Relaxed surfaces of TaRu3Si2 (P4/mmm)

Miller indices refer to the conventional cell with roughly a = 2.9 Å, c = 9.5 Å. A slab's termination, or an adsorbate's site, needn't be the most stable one. Unless it was free, the lattice is the bulk crystal's, which may come from another functional.

A (103) slab (12 Ru, 8 Si and 4 Ta atoms), relaxed in r2SCAN:
24
Lattice="2.9187 0 0 0 12.8845 0 0 0 21.7099" pbc="T T F"
Ta 0 7.271 7.423
Ru 1.459 4.868 7.59
Si 0 2.77 7.696
Ru 1.459 9.526 7.843
Si 0 11.549 7.79
Ru 1.459 0.694 7.95
Ta 0 5.031 9.62
Ru 1.459 7.284 9.687
Si 0 9.435 9.729
Ru 1.459 2.759 9.849
Si 0 0.693 9.894
Ru 1.459 11.54 9.992
Ru 1.459 9.261 11.718
Si 0 7.224 11.816
Ru 1.459 5.158 11.861
Ru 1.459 0.633 12.023
Si 0 11.367 11.981
Ta 0 2.886 12.09
Ru 1.459 7.223 13.76
Si 0 9.253 13.92
Ru 1.459 11.276 13.867
Si 0 5.148 14.014
Ru 1.459 3.049 14.12
Ta 0 0.646 14.287

A (103) slab with H added as an adsorbate (1 H, 36 Ru, 24 Si and 12 Ta atoms), relaxed in r2SCAN with the first 36 atoms held:
73
Lattice="8.7562 0 0 0 12.8845 0 0 0 21.7099" pbc="T T F"
Ta 0 7.271 6.173
Ta 2.919 7.271 6.173
Ta 5.837 7.271 6.173
Ru 1.459 4.868 6.34
Ru 4.378 4.868 6.34
Ru 7.297 4.868 6.34
Si 0 2.77 6.446
Si 2.919 2.77 6.446
Si 5.837 2.77 6.446
Si 0 11.549 6.54
Si 2.919 11.549 6.54
Si 5.837 11.549 6.54
Ru 1.459 9.526 6.593
Ru 4.378 9.526 6.593
Ru 7.297 9.526 6.593
Ru 1.459 0.694 6.7
Ru 4.378 0.694 6.7
Ru 7.297 0.694 6.7
Ta 0 5.031 8.37
Ta 2.919 5.031 8.37
Ta 5.837 5.031 8.37
Ru 1.459 7.284 8.437
Ru 4.378 7.284 8.437
Ru 7.297 7.284 8.437
Si 0 9.435 8.479
Si 2.919 9.435 8.479
Si 5.837 9.435 8.479
Si 0 0.693 8.644
Si 2.919 0.693 8.644
Si 5.837 0.693 8.644
Ru 1.459 2.759 8.599
Ru 4.378 2.759 8.599
Ru 7.297 2.759 8.599
Ru 1.459 11.54 8.742
Ru 4.378 11.54 8.742
Ru 7.297 11.54 8.742
Ru 1.459 9.271 10.46
Ru 4.377 9.27 10.471
Ru 7.297 9.27 10.471
Ru 1.459 5.169 10.635
Ru 4.382 5.16 10.604
Ru 7.292 5.16 10.604
Si 0.002 7.231 10.574
Si 2.917 7.231 10.574
Si 5.837 7.227 10.556
Si 2.92 11.368 10.734
Si 5.837 11.371 10.732
Si 8.755 11.368 10.734
Ru 1.459 0.611 10.764
Ru 4.378 0.638 10.77
Ru 7.297 0.638 10.77
Ta 5.837 2.893 10.827
Ta 0.013 2.878 10.861
Ta 2.905 2.878 10.861
Ru 4.396 7.238 12.508
Ru 7.279 7.238 12.508
Ru 1.459 7.282 12.521
Ru 1.459 11.266 12.616
Ru 4.379 11.3 12.615
Ru 7.296 11.3 12.615
Si 2.985 5.223 12.743
Si 8.69 5.223 12.743
Si 2.963 9.27 12.69
Si 5.837 9.282 12.72
Si 8.712 9.27 12.69
Si 5.837 5.153 12.777
Ru 4.387 3.032 12.862
Ru 7.288 3.032 12.862
Ru 1.459 3.319 12.917
Ta 0.008 0.662 13.043
Ta 2.91 0.662 13.043
Ta 5.837 0.667 13.04
H 1.459 1.754 13.997

A (103) slab with H added as an adsorbate (1 H, 36 Ru, 24 Si and 12 Ta atoms), relaxed in r2SCAN with the first 36 atoms held:
73
Lattice="8.7562 0 0 0 12.8845 0 0 0 21.7099" pbc="T T F"
Ta 0 7.271 6.173
Ta 2.919 7.271 6.173
Ta 5.837 7.271 6.173
Ru 1.459 4.868 6.34
Ru 4.378 4.868 6.34
Ru 7.297 4.868 6.34
Si 0 2.77 6.446
Si 2.919 2.77 6.446
Si 5.837 2.77 6.446
Si 0 11.549 6.54
Si 2.919 11.549 6.54
Si 5.837 11.549 6.54
Ru 1.459 9.526 6.593
Ru 4.378 9.526 6.593
Ru 7.297 9.526 6.593
Ru 1.459 0.694 6.7
Ru 4.378 0.694 6.7
Ru 7.297 0.694 6.7
Ta 0 5.031 8.37
Ta 2.919 5.031 8.37
Ta 5.837 5.031 8.37
Ru 1.459 7.284 8.437
Ru 4.378 7.284 8.437
Ru 7.297 7.284 8.437
Si 0 9.435 8.479
Si 2.919 9.435 8.479
Si 5.837 9.435 8.479
Si 0 0.693 8.644
Si 2.919 0.693 8.644
Si 5.837 0.693 8.644
Ru 1.459 2.759 8.599
Ru 4.378 2.759 8.599
Ru 7.297 2.759 8.599
Ru 1.459 11.54 8.742
Ru 4.378 11.54 8.742
Ru 7.297 11.54 8.742
Ru 1.462 9.275 10.479
Ru 4.378 9.264 10.475
Ru 7.294 9.275 10.479
Ru 1.463 5.149 10.609
Ru 7.293 5.149 10.609
Ru 4.378 5.151 10.608
Si 0 7.215 10.565
Si 2.922 7.22 10.564
Si 5.834 7.22 10.564
Si 0 11.37 10.729
Si 2.92 11.365 10.744
Si 5.836 11.365 10.744
Ru 1.459 0.62 10.789
Ru 4.378 0.622 10.788
Ru 7.297 0.62 10.789
Ta 0 2.887 10.844
Ta 2.917 2.879 10.835
Ta 5.839 2.879 10.835
Ru 1.469 7.215 12.506
Ru 4.378 7.225 12.511
Ru 7.287 7.215 12.506
Si 0 9.196 12.622
Ru 1.431 11.236 12.643
Ru 7.325 11.236 12.643
Ru 4.378 11.279 12.629
Si 2.919 9.248 12.707
Si 5.837 9.248 12.707
Si 2.943 5.149 12.769
Si 5.813 5.149 12.769
Si 0 5.159 12.752
Ru 4.378 3.024 12.863
Ru 1.468 3.077 12.871
Ru 7.289 3.077 12.871
Ta 2.92 0.638 13.044
Ta 5.836 0.638 13.044
Ta 0 0.733 13.06
H 0 11.77 13.814

A (103) slab with H added as an adsorbate (1 H, 36 Ru, 24 Si and 12 Ta atoms), relaxed in r2SCAN with the first 36 atoms held:
73
Lattice="8.7562 0 0 0 12.8845 0 0 0 21.7099" pbc="T T F"
Ta 0 7.271 6.173
Ta 2.919 7.271 6.173
Ta 5.837 7.271 6.173
Ru 1.459 4.868 6.34
Ru 4.378 4.868 6.34
Ru 7.297 4.868 6.34
Si 0 2.77 6.446
Si 2.919 2.77 6.446
Si 5.837 2.77 6.446
Si 0 11.549 6.54
Si 2.919 11.549 6.54
Si 5.837 11.549 6.54
Ru 1.459 9.526 6.593
Ru 4.378 9.526 6.593
Ru 7.297 9.526 6.593
Ru 1.459 0.694 6.7
Ru 4.378 0.694 6.7
Ru 7.297 0.694 6.7
Ta 0 5.031 8.37
Ta 2.919 5.031 8.37
Ta 5.837 5.031 8.37
Ru 1.459 7.284 8.437
Ru 4.378 7.284 8.437
Ru 7.297 7.284 8.437
Si 0 9.435 8.479
Si 2.919 9.435 8.479
Si 5.837 9.435 8.479
Si 0 0.693 8.644
Si 2.919 0.693 8.644
Si 5.837 0.693 8.644
Ru 1.459 2.759 8.599
Ru 4.378 2.759 8.599
Ru 7.297 2.759 8.599
Ru 1.459 11.54 8.742
Ru 4.378 11.54 8.742
Ru 7.297 11.54 8.742
Ru 1.459 9.227 10.487
Ru 4.378 9.269 10.466
Ru 7.297 9.269 10.466
Ru 1.459 5.183 10.602
Ru 4.379 5.166 10.62
Ru 7.296 5.166 10.62
Si 2.946 7.222 10.572
Si 5.837 7.229 10.577
Si 8.729 7.222 10.572
Si 2.924 11.372 10.73
Si 5.837 11.37 10.748
Si 8.751 11.372 10.73
Ru 1.459 0.644 10.765
Ru 4.38 0.627 10.784
Ru 7.295 0.627 10.784
Ta 0.001 2.886 10.837
Ta 2.918 2.886 10.837
Ta 5.837 2.883 10.847
Ru 4.381 7.252 12.52
Ru 7.294 7.252 12.52
Ru 1.459 7.203 12.582
Si 5.837 9.27 12.65
Ru 1.459 11.314 12.597
Ru 4.364 11.26 12.628
Ru 7.311 11.26 12.628
Si 5.837 5.159 12.75
Si 0.088 9.262 12.702
Si 2.831 9.262 12.702
Si 0.026 5.14 12.763
Si 2.892 5.14 12.763
Ru 1.459 3.028 12.863
Ru 4.374 3.055 12.872
Ru 7.301 3.055 12.872
Ta 5.837 0.623 13.046
Ta 0.002 0.657 13.051
Ta 2.916 0.657 13.051
H 1.459 7.384 14.196

A (103) slab (36 Ru, 24 Si and 12 Ta atoms), relaxed in r2SCAN with the first 36 atoms held:
72
Lattice="8.7562 0 0 0 12.8845 0 0 0 21.7099" pbc="T T F"
Ta 0 7.271 6.173
Ta 2.919 7.271 6.173
Ta 5.837 7.271 6.173
Ru 1.459 4.868 6.34
Ru 4.378 4.868 6.34
Ru 7.297 4.868 6.34
Si 0 2.77 6.446
Si 2.919 2.77 6.446
Si 5.837 2.77 6.446
Si 0 11.549 6.54
Si 2.919 11.549 6.54
Si 5.837 11.549 6.54
Ru 1.459 9.526 6.593
Ru 4.378 9.526 6.593
Ru 7.297 9.526 6.593
Ru 1.459 0.694 6.7
Ru 4.378 0.694 6.7
Ru 7.297 0.694 6.7
Ta 0 5.031 8.37
Ta 2.919 5.031 8.37
Ta 5.837 5.031 8.37
Ru 1.459 7.284 8.437
Ru 4.378 7.284 8.437
Ru 7.297 7.284 8.437
Si 0 9.435 8.479
Si 2.919 9.435 8.479
Si 5.837 9.435 8.479
Si 0 0.693 8.644
Si 2.919 0.693 8.644
Si 5.837 0.693 8.644
Ru 1.459 2.759 8.599
Ru 4.378 2.759 8.599
Ru 7.297 2.759 8.599
Ru 1.459 11.54 8.742
Ru 4.378 11.54 8.742
Ru 7.297 11.54 8.742
Ru 1.459 9.264 10.471
Ru 4.378 9.264 10.47
Ru 7.297 9.264 10.47
Ru 1.459 5.156 10.609
Ru 4.378 5.157 10.61
Ru 7.297 5.157 10.61
Si 0 7.223 10.571
Si 2.919 7.223 10.571
Si 5.837 7.224 10.571
Si 0 11.366 10.738
Si 2.919 11.366 10.738
Si 5.837 11.367 10.738
Ru 1.459 0.629 10.778
Ru 4.378 0.629 10.778
Ru 7.297 0.629 10.778
Ta 0 2.883 10.841
Ta 2.918 2.883 10.841
Ta 5.837 2.883 10.84
Ru 1.459 7.225 12.514
Ru 4.378 7.228 12.514
Ru 7.297 7.228 12.514
Ru 1.459 11.278 12.622
Ru 4.378 11.278 12.622
Ru 7.297 11.278 12.622
Si 0.002 9.255 12.691
Si 2.917 9.255 12.691
Si 5.837 9.256 12.69
Si 2.921 5.152 12.76
Si 5.837 5.152 12.759
Si 8.754 5.152 12.76
Ru 1.459 3.048 12.87
Ru 4.378 3.044 12.869
Ru 7.297 3.044 12.869
Ta 0 0.648 13.047
Ta 2.918 0.648 13.047
Ta 5.837 0.647 13.046
